Relaxed structures from a DFT study of Zr on Si's site at the extrinsic stacking fault on (111) in SiC (F-43m)

They can include metastable forms and reference structures, such as a clean host or a free molecule. Learned potentials proposed many of the starting structures, and made any amorphous part.

A guest at one site (C120Si119Zr), relaxed in r2SCAN:
240
Lattice="9.2414 -5.3355 0 0 10.671 0 0 0 25.1666" pbc="T T T"
C 3.081 -0.204 1.801
C 1.364 2.77 1.801
C 4.798 2.77 1.801
C 7.669 -2.658 1.875
C 0.006 0.004 1.877
C 6.155 0.004 1.877
C 9.217 0.024 1.875
C 7.734 2.678 1.875
C 3.081 5.328 1.877
C 6.186 5.359 1.875
C 1.533 7.97 1.875
C 4.629 7.97 1.875
Si 6.161 -3.557 2.507
Si 9.197 -3.546 2.499
Si 4.633 -0.933 2.499
Si 7.694 -0.885 2.506
Zr 3.081 1.779 2.512
Si 6.206 1.79 2.499
Si 1.508 4.479 2.499
Si 4.653 4.479 2.499
Si 7.709 4.451 2.506
Si 0 7.114 2.507
Si 3.081 7.106 2.506
Si 1.528 9.738 2.499
C 6.161 -3.557 4.399
C 1.54 -0.889 4.397
C 4.621 -0.889 4.397
C 7.701 -0.889 4.397
C 0.001 1.778 4.397
C 6.161 1.778 4.397
C 1.541 4.446 4.397
C 4.621 4.446 4.397
C 7.702 4.447 4.397
C 0 7.114 4.399
C 3.081 7.114 4.397
C 3.081 1.779 4.623
Si 3.081 -1.778 5.026
Si 6.163 -1.779 5.028
Si 7.703 0.888 5.028
Si 0 3.557 5.026
Si 6.161 3.557 5.026
Si 9.24 3.556 5.028
Si 1.541 6.227 5.028
Si 4.621 6.227 5.028
Si 7.7 6.224 5.028
Si 1.524 0.88 5.074
Si 4.637 0.88 5.074
Si 3.081 3.576 5.074
C 3.081 -1.777 6.916
C 6.164 -1.779 6.917
C 7.703 0.887 6.917
C 0.002 3.556 6.916
C 6.16 3.556 6.916
C 9.239 3.557 6.917
C 1.541 6.228 6.917
C 4.62 6.228 6.917
C 7.699 6.223 6.917
C 1.522 0.879 6.952
C 4.639 0.879 6.952
C 3.081 3.578 6.952
Si 4.622 -2.665 7.543
Si 7.703 -2.67 7.543
Si 7.7 2.666 7.543
Si 0.003 5.336 7.544
Si 6.159 5.336 7.543
Si 1.539 8.006 7.544
Si 3.081 -0.002 7.555
Si 6.172 -0.006 7.56
Si 1.539 2.669 7.555
Si 4.623 2.669 7.555
Si 3.081 5.348 7.56
Si 9.231 5.329 7.56
C 4.621 -2.666 9.431
C 7.703 -2.669 9.431
C 3.081 -0.001 9.438
C 6.168 -0.004 9.442
C 1.539 2.669 9.438
C 4.622 2.669 9.438
C 7.7 2.667 9.431
C 0.002 5.335 9.431
C 3.081 5.343 9.442
C 6.16 5.335 9.431
C 9.235 5.332 9.442
C 1.54 8.005 9.431
Si 6.161 -3.557 10.062
Si 9.24 -3.558 10.066
Si 4.623 -0.89 10.066
Si 7.706 -0.891 10.067
Si 3.081 1.779 10.066
Si 6.163 1.777 10.066
Si 1.541 4.448 10.066
Si 4.62 4.448 10.066
Si 7.697 4.444 10.067
Si 0 7.114 10.062
Si 3.081 7.119 10.067
Si 1.538 9.781 10.066
C 6.161 -3.557 11.954
C 1.54 -0.889 11.956
C 4.622 -0.889 11.956
C 7.704 -0.89 11.957
C 0 1.778 11.956
C 3.081 1.779 11.957
C 6.162 1.778 11.956
C 1.541 4.447 11.956
C 4.621 4.447 11.956
C 7.699 4.445 11.957
C 0 7.114 11.954
C 3.081 7.117 11.957
Si 4.621 -2.667 12.58
Si 7.702 -2.668 12.58
Si 3.081 0 12.579
Si 6.162 -0.001 12.579
Si 1.54 2.668 12.579
Si 4.621 2.668 12.579
Si 7.701 2.667 12.58
Si 0.001 5.336 12.58
Si 3.081 5.337 12.579
Si 6.16 5.336 12.58
Si 9.24 5.335 12.579
Si 1.54 8.004 12.58
C 4.621 -2.668 14.464
C 7.701 -2.668 14.464
C 0 0 14.464
C 3.081 0 14.463
C 6.162 0 14.464
C 1.54 2.668 14.463
C 4.621 2.668 14.463
C 7.702 2.668 14.464
C 0 5.336 14.464
C 3.081 5.336 14.464
C 6.161 5.336 14.464
C 1.54 8.003 14.464
Si 7.701 -4.446 15.095
Si 3.081 -1.779 15.095
Si 6.161 -1.779 15.095
Si 1.541 0.889 15.094
Si 4.621 0.889 15.094
Si 7.702 0.889 15.095
Si 0 3.557 15.095
Si 3.081 3.557 15.094
Si 6.161 3.557 15.095
Si 1.54 6.225 15.095
Si 4.621 6.225 15.095
Si 0 8.893 15.095
C 7.701 -4.446 16.985
C 3.081 -1.779 16.986
C 6.161 -1.778 16.985
C 1.541 0.89 16.984
C 4.621 0.89 16.984
C 7.701 0.89 16.985
C 0 3.557 16.986
C 3.081 3.557 16.984
C 6.161 3.557 16.986
C 1.54 6.225 16.985
C 4.621 6.225 16.985
C 0 8.893 16.985
Si 4.621 -2.668 17.609
Si 7.701 -2.668 17.609
Si 0.001 0.001 17.607
Si 3.081 0 17.609
Si 6.16 0.001 17.607
Si 1.541 2.668 17.609
Si 4.621 2.668 17.609
Si 7.702 2.668 17.609
Si 0 5.336 17.609
Si 3.081 5.335 17.607
Si 6.161 5.336 17.609
Si 1.54 8.003 17.609
C 4.621 -2.668 19.495
C 7.701 -2.667 19.495
C 0.002 0.001 19.491
C 3.081 0 19.494
C 6.159 0.001 19.491
C 1.541 2.668 19.494
C 4.621 2.668 19.494
C 7.702 2.668 19.495
C 0 5.336 19.495
C 3.081 5.333 19.491
C 6.162 5.336 19.495
C 1.541 8.003 19.495
Si 6.161 -3.557 20.123
Si 1.541 -0.889 20.119
Si 4.621 -0.889 20.119
Si 7.698 -0.887 20.117
Si 0 1.779 20.119
Si 3.081 1.779 20.12
Si 6.161 1.779 20.119
Si 1.541 4.446 20.119
Si 4.621 4.446 20.119
Si 7.705 4.449 20.117
Si 0 7.114 20.123
Si 3.081 7.11 20.117
C 6.161 -3.557 22.01
C 1.542 -0.89 22.005
C 4.619 -0.89 22.005
C 7.693 -0.884 22
C 0 1.78 22.005
C 3.081 1.779 22.007
C 6.161 1.78 22.005
C 1.539 4.445 22.005
C 4.622 4.445 22.005
C 7.709 4.451 22
C 0 7.114 22.01
C 3.081 7.105 22
Si 7.704 -4.444 22.634
Si 6.158 -1.777 22.634
Si 9.231 -1.772 22.62
Si 1.54 0.889 22.632
Si 4.621 0.889 22.632
Si 7.699 0.892 22.634
Si 3.081 3.557 22.632
Si 6.172 3.563 22.62
Si 1.54 6.221 22.634
Si 4.621 6.221 22.634
Si 0.003 8.894 22.634
Si 3.081 8.88 22.62
C 7.706 -4.441 24.523
C 6.154 -1.777 24.523
C 9.219 -1.765 24.493
C 1.542 0.89 24.523
C 4.62 0.89 24.523
C 7.696 0.894 24.523
C 3.081 3.556 24.523
C 6.184 3.57 24.493
C 1.539 6.218 24.523
C 4.623 6.218 24.523
C 0.007 8.895 24.523
C 3.081 8.866 24.493
Si 7.693 -2.662 25.15
Si 3.081 -0.037 25.119
Si 9.233 0.004 25.15
Si 1.509 2.686 25.119
Si 4.653 2.686 25.119
Si 7.709 2.674 25.15
Si 6.17 5.34 25.15
Si 1.541 7.994 25.15
Si 4.62 7.994 25.149
Si 0.003 0.002 25.153
Si 6.158 0.002 25.153
Si 3.081 5.332 25.153

A guest at one site (C120Si119Zr), relaxed in r2SCAN:
240
Lattice="9.2414 -5.3355 0 0 10.671 0 0 0 25.1666" pbc="T T T"
C 4.621 -2.667 1.881
C 7.702 -2.668 1.882
C 3.08 0 1.882
C 6.161 0 1.884
C 1.54 2.668 1.882
C 4.621 2.668 1.881
C 7.701 2.668 1.882
C 0 5.335 1.881
C 3.081 5.336 1.884
C 6.161 5.335 1.882
C 1.54 8.004 1.882
C 0 0 2.108
Si 6.161 -3.557 2.511
Si 4.623 -0.89 2.513
Si 7.702 -0.887 2.513
Si 3.081 1.779 2.511
Si 6.159 1.778 2.513
Si 1.54 4.449 2.513
Si 4.619 4.445 2.513
Si 0 7.114 2.511
Si 3.083 7.113 2.513
Si 1.556 -0.898 2.559
Si 0 1.797 2.559
Si 7.685 4.437 2.559
C 6.162 -3.558 4.4
C 1.559 -0.9 4.437
C 4.623 -0.891 4.402
C 7.702 -0.886 4.402
C 0 1.8 4.437
C 3.079 1.778 4.4
C 6.158 1.778 4.402
C 1.539 4.449 4.402
C 4.619 4.444 4.402
C 7.683 4.436 4.437
C 0 7.116 4.4
C 3.084 7.114 4.402
Si 7.699 -4.445 5.04
Si 3.091 -1.785 5.046
Si 6.164 -1.779 5.029
Si 1.542 0.89 5.04
Si 4.619 0.887 5.029
Si 7.7 0.892 5.029
Si 0 3.57 5.046
Si 3.078 3.557 5.029
Si 6.15 3.551 5.046
Si 1.541 6.227 5.029
Si 4.622 6.223 5.029
Si 0 8.891 5.04
C 7.7 -4.446 6.924
C 3.087 -1.782 6.928
C 6.163 -1.779 6.916
C 1.541 0.89 6.924
C 4.62 0.888 6.917
C 7.701 0.891 6.916
C 0 3.565 6.928
C 3.079 3.557 6.916
C 6.154 3.553 6.928
C 1.541 6.227 6.916
C 4.622 6.224 6.917
C 0 8.891 6.924
Si 4.625 -2.67 7.548
Si 7.702 -2.666 7.547
Si 0 0 7.547
Si 3.082 -0.001 7.547
Si 6.161 0 7.542
Si 1.54 2.67 7.547
Si 4.617 2.665 7.548
Si 7.699 2.668 7.547
Si 0 5.341 7.548
Si 3.081 5.336 7.542
Si 6.16 5.334 7.547
Si 1.542 8.003 7.547
C 4.623 -2.669 9.432
C 7.701 -2.667 9.432
C 0 0 9.432
C 3.081 0 9.432
C 6.161 0 9.428
C 1.54 2.669 9.432
C 4.618 2.666 9.432
C 7.701 2.668 9.432
C 0 5.339 9.432
C 3.081 5.336 9.428
C 6.16 5.335 9.432
C 1.541 8.003 9.432
Si 6.162 -3.557 10.063
Si 1.541 -0.889 10.062
Si 4.622 -0.89 10.061
Si 7.701 -0.888 10.061
Si 0 1.779 10.062
Si 3.08 1.778 10.063
Si 6.16 1.778 10.061
Si 1.54 4.447 10.061
Si 4.62 4.446 10.061
Si 7.701 4.446 10.061
Si 0 7.115 10.063
Si 3.081 7.114 10.061
C 6.161 -3.557 11.952
C 1.54 -0.889 11.952
C 4.621 -0.889 11.952
C 7.701 -0.889 11.952
C 0 1.779 11.952
C 3.08 1.778 11.952
C 6.161 1.778 11.952
C 1.54 4.447 11.952
C 4.62 4.446 11.952
C 7.701 4.446 11.952
C 0 7.115 11.952
C 3.081 7.114 11.952
Si 4.621 -2.668 12.575
Si 7.701 -2.667 12.575
Si 0 0 12.575
Si 3.081 0 12.575
Si 6.161 0 12.575
Si 1.54 2.668 12.575
Si 4.62 2.668 12.575
Si 7.701 2.668 12.575
Si 0 5.336 12.575
Si 3.08 5.336 12.575
Si 6.161 5.336 12.575
Si 1.54 8.003 12.575
C 4.621 -2.667 14.46
C 7.701 -2.668 14.459
C 0 0 14.459
C 3.081 0.001 14.459
C 6.161 0 14.46
C 1.541 2.668 14.459
C 4.621 2.668 14.46
C 7.701 2.668 14.459
C 0 5.336 14.46
C 3.081 5.336 14.46
C 6.161 5.336 14.459
C 1.54 8.003 14.459
Si 7.701 -4.446 15.09
Si 3.08 -1.778 15.089
Si 6.161 -1.778 15.091
Si 1.54 0.89 15.09
Si 4.621 0.889 15.091
Si 7.701 0.889 15.091
Si 0 3.556 15.089
Si 3.081 3.558 15.091
Si 6.162 3.558 15.089
Si 1.54 6.225 15.091
Si 4.62 6.225 15.091
Si 0 8.893 15.09
C 7.701 -4.446 16.981
C 3.079 -1.777 16.978
C 6.16 -1.778 16.982
C 1.54 0.89 16.981
C 4.621 0.89 16.982
C 7.701 0.889 16.982
C 0 3.555 16.978
C 3.081 3.558 16.982
C 6.163 3.558 16.978
C 1.54 6.224 16.982
C 4.62 6.226 16.982
C 0 8.893 16.981
Si 4.617 -2.665 17.602
Si 7.701 -2.668 17.604
Si 0 0 17.605
Si 3.08 0 17.604
Si 6.161 0 17.607
Si 1.54 2.668 17.604
Si 4.624 2.67 17.602
Si 7.701 2.668 17.604
Si 0 5.332 17.602
Si 3.081 5.336 17.607
Si 6.161 5.336 17.604
Si 1.54 8.004 17.604
C 4.613 -2.663 19.484
C 7.7 -2.668 19.489
C 0 0 19.491
C 3.08 0.002 19.489
C 6.161 0 19.494
C 1.542 2.667 19.489
C 4.629 2.673 19.484
C 7.703 2.667 19.489
C 0 5.327 19.484
C 3.081 5.336 19.494
C 6.161 5.338 19.489
C 1.539 8.003 19.489
Si 6.15 -3.551 20.104
Si 1.54 -0.889 20.117
Si 4.618 -0.887 20.119
Si 7.701 -0.892 20.119
Si 0 1.779 20.117
Si 3.091 1.785 20.104
Si 6.164 1.78 20.119
Si 1.541 4.443 20.119
Si 4.624 4.449 20.119
Si 7.701 4.447 20.117
Si 0 7.102 20.104
Si 3.077 7.116 20.119
C 6.138 -3.543 21.978
C 1.539 -0.888 22.007
C 4.616 -0.884 22.008
C 7.699 -0.896 22.008
C 0 1.777 22.007
C 3.103 1.792 21.978
C 6.168 1.781 22.008
C 1.542 4.44 22.008
C 7.703 4.447 22.007
C 4.626 4.452 22.008
C 0 7.088 21.978
C 3.074 7.116 22.008
Si 7.669 -4.428 22.604
Si 3.078 -1.777 22.637
Si 6.152 -1.774 22.634
Si 1.572 0.908 22.604
Si 4.629 0.895 22.634
Si 7.702 0.88 22.634
Si 0 3.554 22.637
Si 3.09 3.561 22.634
Si 6.164 3.559 22.638
Si 1.539 6.215 22.634
Si 4.613 6.231 22.634
Si 0 8.856 22.604
C 7.525 -4.344 24.453
C 3.074 -1.775 24.528
C 6.136 -1.755 24.527
C 4.653 0.899 24.527
C 7.693 0.857 24.527
C 1.717 0.992 24.453
C 0 3.55 24.528
C 3.105 3.581 24.527
C 6.167 3.561 24.528
C 1.548 6.192 24.527
C 4.588 6.235 24.527
C 0 8.689 24.453
Si 4.613 -2.663 25.157
Si 7.669 -2.634 25.151
Zr 0 0 25.163
Si 3.125 0.012 25.151
Si 6.161 0 25.158
Si 7.689 2.624 25.151
Si 1.572 2.701 25.151
Si 4.628 2.672 25.157
Si 0 5.327 25.157
Si 3.081 5.336 25.158
Si 6.116 5.347 25.151
Si 1.553 7.959 25.151
